Relaxed surfaces of Ca3In2O6 (Pmc21)

Miller indices refer to the conventional cell with roughly a = 3.3 Å, b = 11.1 Å, c = 16.8 Å. A slab's termination, or an adsorbate's site, needn't be the most stable one. Unless it was free, the lattice is the bulk crystal's, which may come from another functional.

A (001) slab (12 Ca, 8 In and 24 O atoms), relaxed in r2SCAN with the first 22 atoms held:
44
Lattice="3.2201 0 0 0 10.9165 0 0 0 31.7805" pbc="T T F"
O 1.61 2.729 11.808
O 0 8.14 11.94
In 0 4.174 12.423
In 1.61 9.539 12.518
O 1.61 5.571 12.952
O 0 0.018 13.295
Ca 1.61 1.673 14.085
Ca 0 6.861 14.164
O 0 3.222 14.386
O 1.61 8.651 14.511
In 0 9.856 15.503
O 1.61 5.796 15.808
O 1.61 0.361 15.973
In 0 4.369 16.143
O 1.61 3.226 17.15
O 0 8.739 17.257
Ca 0 1.433 17.525
Ca 1.61 7.201 17.651
O 0 5.805 18.69
O 1.61 0.433 18.928
Ca 1.61 4.223 19.261
Ca 0 9.725 19.281
O 1.61 5.254 7.516
In 0 6.261 8.239
O 1.61 7.792 8.877
Ca 1.61 3.435 9.017
O 0 2.035 9.051
Ca 0 9.411 9.398
O 0 5.226 10.259
O 1.61 10.423 10.602
Ca 0 1.225 10.962
Ca 1.61 6.68 10.991
O 1.61 8.171 19.983
O 0 2.78 20.273
In 0 6.801 20.716
In 1.61 1.368 20.803
O 1.61 5.268 21.304
O 0 0.075 21.599
Ca 0 4.051 22.292
O 0 7.681 22.56
Ca 1.61 9.069 22.647
O 1.61 2.399 22.92
In 0 0.948 23.632
O 1.61 10.787 24.277

A (110) slab (48 Ca, 32 In and 96 O atoms), relaxed in r2SCAN with the first 64 atoms held:
176
Lattice="11.3815 0 0 0 16.5952 0 0 0 27.3845" pbc="T T F"
O 1.268 3.423 11.515
O 6.931 3.548 11.507
Ca 7.499 11.419 11.675
In 2.181 1.46 11.785
In 7.783 1.555 11.758
In 2.368 5.18 11.84
Ca 2.068 11.498 11.751
O 8.758 13.307 12.046
O 3.081 16.024 12.05
O 8.689 16.262 12.025
O 3.745 7.726 12.246
O 9.45 5.009 12.25
O 9.519 7.964 12.271
Ca 4.759 3.2 12.545
In 4.645 9.757 12.511
In 10.425 9.853 12.538
In 4.458 13.477 12.456
Ca 10.708 3.122 12.621
O 5.558 11.72 12.781
O 11.277 11.845 12.789
O 0.34 0.845 12.92
O 5.985 0.976 12.907
O 0.816 6.186 13.061
O 6.56 6.293 13.076
Ca 1.287 14.985 13.199
Ca 1.773 8.297 13.343
Ca 7.274 14.859 13.287
In 7.631 4.54 13.392
Ca 7.505 8.318 13.355
O 2.634 13.142 13.597
O 3.066 1.988 13.724
O 8.666 2.331 13.697
O 2.85 10.286 13.66
O 8.631 10.629 13.687
O 3.281 4.844 13.788
Ca 4.142 0 14.042
Ca 9.791 0.02 14.029
In 9.665 12.837 13.992
Ca 10.023 6.561 14.098
Ca 4.629 6.687 14.185
O 5.099 14.484 14.324
O 10.737 14.591 14.308
O 5.575 9.143 14.464
O 11.312 9.274 14.478
O 0.357 3.423 14.604
O 6.02 3.548 14.596
In 6.871 1.555 14.847
Ca 6.588 11.419 14.763
Ca 1.157 11.498 14.84
In 1.27 1.46 14.873
In 1.457 5.18 14.928
O 7.847 13.307 15.134
O 2.17 16.024 15.138
O 7.777 16.262 15.114
O 8.539 5.009 15.339
O 2.834 7.726 15.335
O 8.608 7.964 15.359
In 3.547 13.477 15.545
Ca 3.848 3.2 15.633
In 3.734 9.757 15.6
In 9.514 9.853 15.626
Ca 9.797 3.122 15.71
O 4.647 11.72 15.869
O 10.366 11.845 15.877
O 10.511 11.014 7.599
O 4.87 1.92 7.676
O 1.083 14.394 7.789
Ca 0.286 16.36 7.755
Ca 5.714 16.515 7.793
O 5.081 5.142 7.985
Ca 6.353 6.938 7.972
In 11.21 12.853 8.056
Ca 0.192 6.509 8.207
O 2.129 3.429 8.286
O 6.602 14.552 8.314
O 7.316 9.178 8.356
O 1.822 9.478 8.43
Ca 8.423 11.253 8.442
O 8.014 3.475 8.489
O 9.713 16.521 8.648
In 3.166 1.576 8.741
Ca 2.788 11.344 8.808
In 8.667 1.634 8.863
In 3.314 5.033 8.887
O 3.904 16.086 8.96
Ca 5.836 3.314 9.117
O 4.759 7.836 9.21
O 9.505 13.326 9.162
O 10.526 7.972 9.258
In 11.353 9.892 9.324
O 10.502 5.06 9.412
O 1.211 0.821 9.539
Ca 0.315 3.198 9.529
In 5.66 9.684 9.542
O 6.407 11.689 9.544
In 5.416 13.512 9.537
O 6.96 0.777 9.755
O 1.781 6.168 9.849
O 7.484 6.327 9.801
O 0.836 11.97 9.794
Ca 2.22 14.941 9.93
Ca 8.157 14.989 9.938
Ca 2.723 8.306 10.117
Ca 8.503 8.347 10.138
In 8.599 4.627 10.237
O 3.559 13.14 10.416
O 9.695 2.244 10.646
O 3.804 10.326 10.554
O 9.519 10.61 10.559
O 3.921 2.007 10.691
Ca 5.041 0.026 10.942
Ca 10.72 0.052 10.929
O 4.165 4.829 10.855
In 10.538 12.873 10.994
Ca 5.571 6.635 11.064
Ca 10.946 6.613 11.136
O 0.302 14.648 11.125
O 0.853 9.312 11.403
O 5.979 14.501 11.354
O 6.526 9.176 11.457
O 10.77 0.879 15.928
O 5.062 1.014 15.982
O 11.318 6.204 16.03
Ca 6.35 14.911 16.249
O 5.614 6.351 16.259
Ca 0.345 14.932 16.321
In 6.759 4.575 16.39
Ca 0.874 8.324 16.443
Ca 6.577 8.349 16.456
O 1.75 13.127 16.529
O 1.994 10.304 16.694
O 7.601 10.542 16.739
O 2.112 2.028 16.831
O 7.777 2.313 16.826
O 2.356 4.843 16.969
In 8.697 12.924 17.148
Ca 8.794 0.049 17.247
Ca 3.192 0.008 17.268
Ca 9.139 6.691 17.447
Ca 3.695 6.643 17.454
O 4.134 14.465 17.536
O 5.079 3.672 17.591
O 10.337 9.075 17.63
O 9.812 14.624 17.583
In 0.255 1.387 17.843
O 10.89 3.391 17.841
In 0.499 5.214 17.847
O 4.705 9.118 17.846
Ca 5.6 11.496 17.855
O 6.795 13.358 17.973
In 5.944 1.595 18.06
O 6.77 16.269 18.127
O 7.792 5.028 18.222
O 1.156 16.134 18.174
Ca 0.079 11.612 18.268
O 2.011 7.789 18.425
In 8.63 9.931 18.522
In 2.601 13.33 18.497
Ca 3.127 3.046 18.576
In 2.75 9.874 18.643
O 7.583 8.223 18.736
Ca 8.873 2.955 18.943
O 9.283 11.772 18.896
O 9.981 0.88 19.028
O 4.093 1.181 18.955
O 10.695 6.254 19.07
O 3.786 11.727 19.098
Ca 5.723 14.806 19.177
In 6.087 4.555 19.329
O 0.834 13.44 19.4
Ca 10.944 15.235 19.412
O 4.832 6.096 19.596
Ca 5.629 8.062 19.63
Ca 0.201 8.218 19.592
O 1.045 10.218 19.708
O 6.786 2.716 19.786

A (001) slab (24 Ca, 16 In and 48 O atoms), relaxed in r2SCAN with the first 44 atoms held:
88
Lattice="6.4402 0 0 0 10.9165 0 0 0 31.6152" pbc="T T F"
O 0 5.112 11.689
O 3.22 5.112 11.689
O 1.61 10.483 11.926
O 4.83 10.483 11.926
Ca 0 1.192 12.28
Ca 3.22 1.192 12.28
Ca 1.61 6.694 12.259
Ca 4.83 6.694 12.259
O 1.61 2.729 13.105
O 4.83 2.729 13.105
O 0 8.14 13.236
O 3.22 8.14 13.236
In 0 4.174 13.72
In 3.22 4.174 13.72
In 1.61 9.539 13.815
In 4.83 9.539 13.815
O 1.61 5.571 14.248
O 4.83 5.571 14.248
O 0 0.018 14.591
O 3.22 0.018 14.591
Ca 1.61 1.673 15.381
Ca 4.83 1.673 15.381
Ca 0 6.861 15.46
Ca 3.22 6.861 15.46
O 0 3.222 15.683
O 3.22 3.222 15.683
O 1.61 8.651 15.808
O 4.83 8.651 15.808
In 0 9.856 16.8
In 3.22 9.856 16.8
O 1.61 5.796 17.104
O 4.83 5.796 17.104
O 1.61 0.361 17.269
O 4.83 0.361 17.269
In 0 4.369 17.439
In 3.22 4.369 17.439
O 1.61 3.226 18.446
O 4.83 3.226 18.446
O 0 8.739 18.553
O 3.22 8.739 18.553
Ca 0 1.433 18.821
Ca 3.22 1.433 18.821
Ca 1.61 7.201 18.947
Ca 4.83 7.201 18.947
O 1.61 1.913 7.457
In 0.139 1.026 8.525
In 3.081 1.026 8.525
O 4.83 10.852 8.707
O 1.61 5.202 8.874
O 4.83 5.153 8.929
O 1.61 10.478 9.127
In 3.222 6.294 9.463
In 6.438 6.294 9.463
O 4.83 7.694 10.122
O 1.61 7.657 10.182
O 3.237 2.147 10.284
O 6.423 2.147 10.284
Ca 1.61 3.629 10.52
Ca 0.03 9.485 10.465
Ca 3.19 9.485 10.465
Ca 4.83 3.638 10.639
O 3.229 5.777 20.035
O 6.431 5.777 20.035
O 1.61 0.416 20.123
O 4.83 0.551 20.305
Ca 1.61 4.246 20.576
Ca 4.83 4.199 20.559
Ca 3.241 9.735 20.567
Ca 6.419 9.735 20.567
O 1.61 8.187 21.288
O 4.83 8.187 21.293
O 0.088 2.782 21.65
O 3.132 2.782 21.65
In 1.61 1.245 22.012
In 0.007 6.81 22.045
In 3.214 6.81 22.045
In 4.83 1.364 22.341
O 4.83 5.325 22.603
O 1.61 5.309 22.663
O 0.047 10.877 22.803
O 3.173 10.877 22.803
Ca 3.299 4.06 23.571
Ca 6.361 4.06 23.571
Ca 1.61 9.204 23.63
Ca 4.83 9.214 23.617
O 3.23 7.815 23.839
O 6.431 7.815 23.839
O 4.83 2.609 24.064

A (011) slab (24 Ca, 16 In and 48 O atoms), relaxed in r2SCAN with the first 47 atoms held:
88
Lattice="3.2201 0 0 0 19.8638 0 0 0 33.1815" pbc="T T F"
O 1.61 0.344 11.803
Ca 0 12.637 11.811
O 0 10.061 12.101
O 0 5.544 12.444
In 0 7.623 12.413
In 0 1.553 12.68
Ca 1.61 15.386 13.024
O 1.61 17.698 13.185
O 1.61 2.861 13.549
O 1.61 12.792 13.549
O 1.61 8.012 13.859
Ca 1.61 10.31 13.917
Ca 0 4.395 14.38
O 0 0.436 14.554
In 0 18.202 14.561
O 0 15.285 14.761
In 0 13.073 15.094
O 0 10.91 15.377
O 1.61 5.583 15.543
Ca 0 7.305 15.608
Ca 1.61 1.539 15.683
O 1.61 17.989 16.069
Ca 1.61 15.678 16.396
O 0 3.109 16.63
O 1.61 13.399 16.551
O 1.61 8.603 16.899
In 0 10.072 17.301
In 1.61 4.524 17.37
O 1.61 0.683 17.816
Ca 0 18.661 17.773
O 0 15.656 18.141
O 0 5.777 18.221
O 1.61 11.137 18.308
Ca 0 13.096 18.295
In 0 1.856 18.745
Ca 1.61 7.388 18.892
O 1.61 3.347 19.207
O 1.61 18.039 19.379
In 1.61 15.942 19.628
O 0 8.734 19.9
O 1.61 13.789 19.982
Ca 0 4.621 20.511
Ca 1.61 10.369 20.495
O 0 1.005 20.642
O 1.61 6.343 20.923
Ca 0 18.636 20.931
O 0 16.061 21.221
O 0 17.021 7.81
O 1.61 2.81 7.927
In 1.61 18.189 8.385
In 0 3.914 8.542
Ca 0 12.77 8.774
O 1.61 14.369 8.765
O 1.61 5.412 9.045
O 0 9.411 9.125
O 0 19.567 9.101
Ca 0 7.182 9.32
Ca 1.61 1.28 9.636
In 0 15.663 9.565
O 1.61 11.998 10.215
O 1.61 17.132 10.264
In 1.61 9.9 10.43
O 0 2.862 10.617
O 1.61 7.679 10.912
Ca 1.61 4.443 11.379
Ca 0 18.396 11.415
O 0 14.821 11.517
In 0 13.654 21.504
O 0 11.553 21.592
In 0 7.569 21.801
Ca 1.61 1.419 22.143
O 1.61 3.782 22.193
O 1.61 8.82 22.733
O 1.61 18.833 22.695
O 1.61 13.999 22.98
Ca 1.61 16.322 23.036
Ca 0 10.414 23.534
In 0 4.035 23.613
O 0 6.288 23.574
O 0 1.884 23.927
O 0 16.674 24.45
Ca 0 13.215 24.533
In 0 18.719 24.461
O 1.61 11.65 24.647
Ca 1.61 6.451 24.874
O 1.61 4.266 25.144
Ca 1.61 1.851 25.405
O 1.61 19.569 25.517

A (012) slab (24 Ca, 16 In and 48 O atoms), relaxed in r2SCAN with the first 43 atoms held:
88
Lattice="3.2201 0 0 0 27.424 0 0 0 29.5171" pbc="T T F"
In 0 1.088 11.725
O 0 20.531 11.73
O 1.61 9.042 11.807
Ca 1.61 3.978 12.088
O 1.61 12.017 12.233
O 1.61 23.328 12.244
In 0 10.458 12.293
Ca 0 7.249 12.394
O 0 26.566 12.712
O 1.61 15.413 12.855
O 1.61 1.88 12.992
Ca 0 13.653 13.039
In 0 16.845 13.28
O 0 4.538 13.741
O 1.61 18.368 13.665
Ca 0 20.091 13.938
O 1.61 7.196 14.116
Ca 0 23.243 14.129
O 0 10.286 14.365
O 1.61 21.598 14.64
Ca 0 2.174 14.737
In 0 26.416 14.805
O 1.61 24.897 14.914
In 1.61 5.302 15.048
O 1.61 13.506 14.993
O 1.61 0.331 15.401
Ca 0 8.276 15.381
O 0 16.415 15.419
Ca 1.61 11.272 15.61
O 1.61 3.389 16.097
In 0 14.439 16.123
Ca 1.61 17.831 16.116
O 0 5.943 16.51
O 0 19.626 16.488
In 1.61 21.207 16.715
O 1.61 9.001 16.968
O 0 22.671 17.101
Ca 1.61 24.414 17.198
O 0 11.755 17.282
In 0 3.748 17.616
O 1.61 14.74 17.617
Ca 1.61 0.334 17.719
O 0 26.018 17.701
O 1.61 25.639 7.631
O 0 1.613 7.916
Ca 0 26.983 8.521
O 1.61 4.925 8.601
In 1.61 24.012 8.674
Ca 1.61 2.719 8.959
O 0 7.883 9.076
In 0 5.878 9.485
Ca 1.61 9.139 9.464
O 1.61 22.144 9.521
O 0 11.192 9.797
O 0 24.567 10.034
In 1.61 12.513 10.165
O 1.61 0.202 10.382
O 0 14.053 10.358
Ca 1.61 15.776 10.615
O 0 3.002 10.726
In 0 22.513 10.975
O 1.61 6.084 11.136
O 0 17.36 11.054
Ca 1.61 19.19 11.09
Ca 1.61 25.603 11.514
Ca 1.61 6.773 18.187
In 0 9.811 18.272
O 0 1.723 18.361
O 1.61 17.678 18.546
O 1.61 4.572 18.821
Ca 1.61 12.737 18.858
In 0 19.073 18.905
O 1.61 20.764 18.884
Ca 0 15.614 19.059
O 0 7.926 19.334
Ca 0 22.348 19.435
O 1.61 24.011 19.65
O 1.61 10.594 19.652
In 0 25.624 19.799
O 0 13.768 19.979
O 1.61 26.869 20.314
Ca 0 1.426 20.648
Ca 0 4.411 20.829
O 1.61 2.782 21.207
Ca 0 10.434 21.252
In 0 7.516 21.43
O 1.61 6.112 21.451
O 1.61 8.962 21.986
